Relaxed structures: In0.9375Ga0.0625Sb/In0.8125Al0.1875Sb on In0.9375Ga0.0625Sb(001)

Each layer is strained to the substrate's lattice, and an alloy is one quasirandom cell.

Bulk In0.8125Al0.1875Sb, strained in its (001) plane (In0.8125Al0.1875Sb), relaxed in r2SCAN+rVV10:
{"group": "C2", "cell": {"a": 13.002, "b": 13.002, "c": 12.817, "beta": 90.0}, "sites": [["Al", "2a", 0, 0.7465, 0], ["Al", "4c", 0.0001, 0.5018, 0.7519], ["In", "2a", 0, 0.2536, 0], ["In", "2b", 0, 0.2536, 0.5], ["In", "2b", 0, 0.7465, 0.5], ["In", "4c", 0.0004, 0.9982, 0.2482], ["In", "4c", 0.2463, 0.5001, 0.5002], ["In", "4c", 0.2468, 0.4999, 0.9997], ["In", "4c", 0.2482, 0.7497, 0.7519], ["In", "4c", 0.2484, 0.7504, 0.2482], ["Sb", "4c", 0.1156, 0.6249, 0.8751], ["Sb", "4c", 0.1202, 0.6203, 0.3688], ["Sb", "4c", 0.1204, 0.3798, 0.131], ["Sb", "4c", 0.1207, 0.3804, 0.6329], ["Sb", "4c", 0.1209, 0.8695, 0.1172], ["Sb", "4c", 0.1253, 0.1255, 0.8768], ["Sb", "4c", 0.1255, 0.8745, 0.6232], ["Sb", "4c", 0.126, 0.125, 0.375]]}

A superlattice of the two layers (5 Al, 1 Ga, 42 In and 48 Sb atoms), relaxed in r2SCAN:
96
Lattice="9.1938 0 0 0 9.1938 0 0 0 38.7219" pbc="T T T"
In 4.611 4.618 0.822
In 9.178 4.615 0.805
In 4.611 9.173 0.811
In 9.179 9.174 0.772
Sb 6.905 0.001 2.444
Sb 2.293 4.604 2.435
Sb 2.288 9.186 2.42
Sb 6.9 4.596 2.461
In 2.295 2.295 4.08
In 6.899 2.294 4.085
In 2.294 6.899 4.07
In 6.899 6.9 4.077
Sb 4.607 2.296 5.727
Sb 9.183 2.297 5.734
Sb 0.001 6.897 5.705
Sb 4.596 6.898 5.697
In 4.618 4.615 7.351
In 9.173 4.614 7.355
In 4.618 9.176 7.353
In 9.173 9.177 7.357
Sb 2.299 0 8.951
Sb 2.298 4.598 8.952
Sb 6.896 4.69 9.034
Sb 6.895 9.101 9.033
In 2.297 2.297 10.577
In 6.897 2.297 10.575
In 2.297 6.897 10.579
Ga 6.896 6.897 10.573
Sb 4.692 6.897 12.113
Sb 9.099 6.902 12.121
Sb 0 2.291 12.206
Sb 4.598 2.297 12.198
In 4.615 4.619 13.79
In 9.176 4.618 13.792
In 4.615 9.172 13.796
In 9.176 9.172 13.821
Sb 2.299 4.609 15.41
Sb 6.896 4.597 15.44
Sb 2.314 9.183 15.437
Sb 6.879 0 15.468
In 2.318 2.311 17.074
In 6.877 2.311 17.085
In 2.317 6.883 17.072
In 6.877 6.883 17.081
Sb 9.187 2.289 18.698
Sb 4.596 6.808 18.743
Sb 0.001 6.905 18.675
Sb 4.606 2.387 18.766
Al 4.613 4.613 20.293
In 9.176 4.61 20.3
In 4.613 9.181 20.298
In 9.172 9.18 20.338
Sb 2.388 4.599 21.801
Sb 2.315 0.001 21.918
Sb 6.806 4.682 21.878
Sb 6.871 9.106 21.993
In 2.337 2.336 23.488
In 6.861 2.33 23.484
In 2.331 6.861 23.491
Al 6.859 6.86 23.487
Sb 9.106 6.881 24.986
Sb 0.001 2.306 25.063
Sb 4.682 6.806 25.091
Sb 4.6 2.386 25.17
Al 4.612 4.614 26.668
In 9.181 4.613 26.667
In 4.61 9.175 26.67
In 9.179 9.172 26.666
Sb 2.388 4.607 28.19
Sb 6.807 4.597 28.214
Sb 6.886 0 28.319
Sb 2.307 9.186 28.295
In 2.335 2.335 29.895
In 6.861 2.335 29.901
In 2.335 6.86 29.89
In 6.86 6.86 29.895
Sb 9.186 2.316 31.491
Sb 0.001 6.877 31.466
Sb 4.608 2.388 31.604
Sb 4.597 6.807 31.581
Al 4.614 4.612 33.133
In 9.176 4.61 33.128
In 4.614 9.181 33.127
In 9.172 9.179 33.096
Sb 2.384 4.599 34.636
Sb 2.289 0.001 34.707
Sb 6.809 4.683 34.714
Sb 6.901 9.107 34.784
In 2.315 2.321 36.299
In 6.881 2.317 36.296
In 2.311 6.876 36.302
Al 6.88 6.876 36.297
Sb 9.106 6.875 37.828
Sb 0 2.316 37.905
Sb 4.598 2.299 37.941
Sb 4.684 6.895 37.86
